Relaxed structures: R-3m KErS2(10-14) on P63/mmc WSe2(0001)

3 cells of KErS2(10-14) on 11 of WSe2(0001), with [20-2-1] along [5-4-10]; the film is strained by +3.4% and −2.2% in the plane and +0.0% along its normal. The learned potential PET-MAD placed the film on the substrate, for up to three pairs of terminations. DFT then relaxed up to 6 Å on each side of the interface, with the rest of the substrate held and the rest of the film rigid, and the same atoms of each slab alone.

The interface (21 Er, 21 K, 42 S, 88 Se and 44 W atoms), relaxed in r2SCAN+rVV10:
216
Lattice="-1.6497 8.5719 0 -11.5476 -2.8573 0 0 0 57.6" pbc="T T F"
Se -9.892 -1.912 6.693
Se -11.541 0.946 6.693
Se -8.242 0.946 6.693
Se -4.943 0.946 6.693
Se -1.643 0.946 6.693
Se -9.892 3.803 6.693
Se -6.592 3.803 6.693
Se -3.293 3.803 6.693
Se -8.242 6.66 6.693
Se -4.943 6.66 6.693
Se -1.643 6.66 6.693
W -11.544 -0.959 8.356
W -8.245 -0.959 8.356
W -4.945 -0.959 8.356
W -9.894 1.898 8.356
W -6.595 1.898 8.356
W -3.296 1.898 8.356
W -11.544 4.755 8.356
W -8.245 4.755 8.356
W -4.945 4.755 8.356
W -1.646 4.755 8.356
W -3.296 7.613 8.356
Se -9.894 -1.912 10.017
Se -11.544 0.945 10.017
Se -8.245 0.945 10.017
Se -4.945 0.945 10.017
Se -1.646 0.945 10.017
Se -9.894 3.803 10.017
Se -6.595 3.802 10.017
Se -3.296 3.802 10.017
Se -8.245 6.66 10.017
Se -4.945 6.66 10.017
Se -1.646 6.66 10.017
Se -11.548 -0.952 13.333
Se -8.248 -0.952 13.333
Se -4.949 -0.952 13.333
Se -9.898 1.905 13.333
Se -6.599 1.905 13.333
Se -3.299 1.905 13.333
Se -11.548 4.762 13.333
Se -8.248 4.762 13.333
Se -4.949 4.762 13.333
Se -1.65 4.762 13.333
Se -3.299 7.619 13.333
W -9.898 -1.905 14.999
W -11.548 0.952 14.999
W -8.248 0.952 14.999
W -4.949 0.952 14.999
W -1.65 0.952 14.999
W -9.898 3.81 14.999
W -6.599 3.81 14.999
W -3.299 3.81 14.999
W -8.248 6.667 14.999
W -4.949 6.667 14.999
W -1.65 6.667 14.999
Se -11.548 -0.952 16.665
Se -8.248 -0.952 16.665
Se -4.949 -0.952 16.665
Se -9.898 1.905 16.665
Se -6.599 1.905 16.665
Se -3.299 1.905 16.665
Se -11.548 4.762 16.665
Se -8.248 4.762 16.665
Se -4.949 4.762 16.665
Se -1.65 4.762 16.665
Se -3.299 7.619 16.665
Se -9.898 -1.905 19.874
Se -11.548 0.952 19.874
Se -8.248 0.952 19.874
Se -4.949 0.952 19.874
Se -1.65 0.952 19.874
Se -9.898 3.81 19.874
Se -6.599 3.81 19.874
Se -3.299 3.81 19.874
Se -8.248 6.667 19.874
Se -4.949 6.667 19.874
Se -1.65 6.667 19.874
W -11.548 -0.952 21.541
W -8.248 -0.952 21.541
W -4.949 -0.952 21.541
W -9.898 1.905 21.541
W -6.599 1.905 21.541
W -3.299 1.905 21.541
W -11.548 4.762 21.541
W -8.248 4.762 21.541
W -4.949 4.762 21.541
W -1.65 4.762 21.541
W -3.299 7.619 21.541
Se -9.898 -1.905 23.207
Se -11.548 0.952 23.207
Se -8.248 0.952 23.207
Se -4.949 0.952 23.207
Se -1.65 0.952 23.207
Se -9.898 3.81 23.207
Se -6.599 3.81 23.207
Se -3.299 3.81 23.207
Se -8.248 6.667 23.207
Se -4.949 6.667 23.207
Se -1.65 6.667 23.207
Se -11.564 -0.947 26.482
Se -8.259 -0.948 26.467
Se -4.952 -0.942 26.482
Se -9.911 1.908 26.465
Se -6.6 1.915 26.48
Se -3.305 1.916 26.499
Se -11.559 4.77 26.468
Se -8.251 4.776 26.468
Se -4.957 4.777 26.49
Se -1.67 4.767 26.482
Se -3.308 7.631 26.488
W -9.906 -1.9 28.14
W -11.561 0.964 28.141
W -8.262 0.957 28.13
W -9.902 3.817 28.125
W -6.613 3.824 28.145
W -8.26 6.679 28.142
W -1.652 6.672 28.143
W -4.959 0.956 28.153
W -1.655 0.958 28.162
W -3.316 3.824 28.162
W -4.959 6.681 28.158
Se -11.543 -0.937 29.812
Se -8.261 -0.945 29.802
Se -4.967 -0.949 29.823
Se -9.905 1.918 29.796
Se -6.621 1.914 29.802
Se -3.312 1.915 29.826
Se -11.538 4.765 29.802
Se -8.267 4.777 29.807
Se -4.976 4.779 29.827
Se -1.658 4.773 29.821
Se -3.292 7.619 29.822
S -10.756 -2.599 33.041
S -6.888 -1.667 33.019
S -3.063 -0.711 33.039
K -9.22 0.42 32.959
K -5.359 1.368 32.968
K -1.528 2.328 32.965
S -11.579 2.432 33.33
S -7.731 3.367 33.333
S -3.864 4.325 33.349
Er -10.075 4.744 33.367
Er -6.217 5.677 33.367
Er -2.379 6.65 33.375
S -10.059 4.626 35.971
S -6.211 5.572 35.972
S -2.36 6.532 35.977
K -10.734 -1.912 36.07
K -6.883 -0.961 36.057
K -3.036 -0.008 36.068
Er -11.563 2.298 36.053
Er -7.714 3.247 36.054
Er -3.863 4.202 36.06
S -9.231 0.983 36.224
S -5.38 1.935 36.227
S -1.53 2.889 36.227
S -11.574 2.326 38.793
S -7.724 3.279 38.793
S -3.875 4.231 38.793
Er -9.236 0.981 38.974
Er -5.387 1.934 38.974
Er -1.538 2.886 38.974
K -10.06 5.268 38.974
K -6.211 6.22 38.974
K -2.362 7.172 38.974
S -10.747 -1.315 39.155
S -6.898 -0.363 39.155
S -3.049 0.59 39.155
S -9.295 0.965 41.704
S -5.446 1.918 41.704
S -1.597 2.87 41.704
Er -10.807 -1.332 41.886
Er -6.958 -0.379 41.886
Er -3.109 0.573 41.886
K -11.631 2.955 41.886
K -7.782 3.907 41.886
K -3.933 4.859 41.886
S -10.119 5.896 42.067
S -6.269 6.848 42.067
S -2.42 7.801 42.067
S -10.867 -1.348 44.616
S -7.017 -0.395 44.616
S -3.168 0.557 44.616
K -9.353 1.594 44.797
K -5.504 2.547 44.797
K -1.655 3.499 44.797
Er -10.179 5.88 44.797
Er -6.33 6.832 44.797
Er -2.48 7.785 44.797
S -11.69 3.583 44.979
S -7.841 4.536 44.979
S -3.991 5.488 44.979
S -10.183 5.868 47.59
S -6.334 6.821 47.59
S -2.485 7.773 47.59
K -10.866 -0.78 47.755
K -7.016 0.173 47.755
K -3.167 1.125 47.755
S -9.349 2.168 47.818
S -5.5 3.121 47.818
Er -11.699 3.576 47.759
S -1.651 4.073 47.818
Er -7.849 4.529 47.759
Er -4 5.481 47.759
Er -9.34 2.036 50.466
Er -5.49 2.988 50.466
S -11.682 3.441 50.512
Er -1.641 3.94 50.466
S -7.833 4.393 50.512
S -3.983 5.346 50.512
K -10.169 6.413 50.849
K -6.32 7.365 50.849
K -2.471 8.318 50.849
S -10.866 -0.15 50.852
S -7.017 0.802 50.852
S -3.167 1.755 50.852

The strained slab of R-3m KErS2(10-14) alone (21 Er, 21 K and 42 S atoms), relaxed in r2SCAN+rVV10:
84
Lattice="-1.6497 8.5719 0 -11.5476 -2.8573 0 0 0 32" pbc="T T F"
S -10.742 -2.624 7.104
S -6.893 -1.672 7.104
S -3.044 -0.719 7.105
K -9.231 0.392 7.072
K -5.381 1.344 7.075
K -1.533 2.295 7.079
S -11.58 2.417 7.449
S -7.731 3.369 7.449
S -3.882 4.322 7.449
Er -10.072 4.742 7.507
Er -6.223 5.695 7.507
Er -2.374 6.647 7.507
S -10.061 4.612 10.102
S -6.212 5.565 10.102
S -2.363 6.517 10.102
K -10.74 -1.927 10.171
K -6.891 -0.974 10.169
K -3.042 -0.023 10.171
Er -11.565 2.279 10.173
Er -7.716 3.231 10.173
Er -3.867 4.184 10.173
S -9.233 0.967 10.339
S -5.384 1.919 10.339
S -1.535 2.872 10.34
S -11.576 2.294 12.913
S -7.727 3.247 12.913
S -3.878 4.199 12.913
Er -9.239 0.95 13.095
Er -5.389 1.902 13.095
Er -1.54 2.855 13.095
K -10.063 5.236 13.094
K -6.214 6.188 13.094
K -2.365 7.141 13.094
S -10.75 -1.347 13.276
S -6.901 -0.395 13.276
S -3.051 0.558 13.276
S -9.298 0.934 15.825
S -5.449 1.886 15.825
S -1.6 2.839 15.825
Er -10.81 -1.363 16.006
Er -6.961 -0.411 16.006
Er -3.111 0.542 16.006
K -11.634 2.923 16.006
K -7.785 3.875 16.006
K -3.936 4.828 16.006
S -10.121 5.864 16.188
S -6.272 6.817 16.188
S -2.423 7.769 16.188
S -10.869 -1.379 18.736
S -7.02 -0.427 18.736
S -3.171 0.526 18.736
K -9.356 1.562 18.918
K -5.507 2.515 18.918
K -1.658 3.467 18.918
Er -10.181 5.848 18.918
Er -6.332 6.801 18.918
Er -2.483 7.753 18.918
S -11.692 3.551 19.099
S -7.843 4.504 19.099
S -3.994 5.456 19.099
S -10.186 5.837 21.71
S -6.336 6.789 21.71
S -2.487 7.741 21.71
K -10.868 -0.811 21.875
K -7.019 0.141 21.875
K -3.17 1.094 21.875
S -9.352 2.136 21.939
S -5.503 3.089 21.939
Er -11.701 3.545 21.88
S -1.654 4.041 21.939
Er -7.852 4.497 21.88
Er -4.003 5.449 21.88
Er -9.342 2.004 24.587
Er -5.493 2.956 24.587
S -11.684 3.409 24.632
Er -1.644 3.909 24.587
S -7.835 4.362 24.632
S -3.986 5.314 24.632
S -10.868 -0.182 24.972
S -7.019 0.771 24.972
S -3.17 1.723 24.972
K -10.172 6.381 24.969
K -6.322 7.333 24.969
K -2.473 8.286 24.969
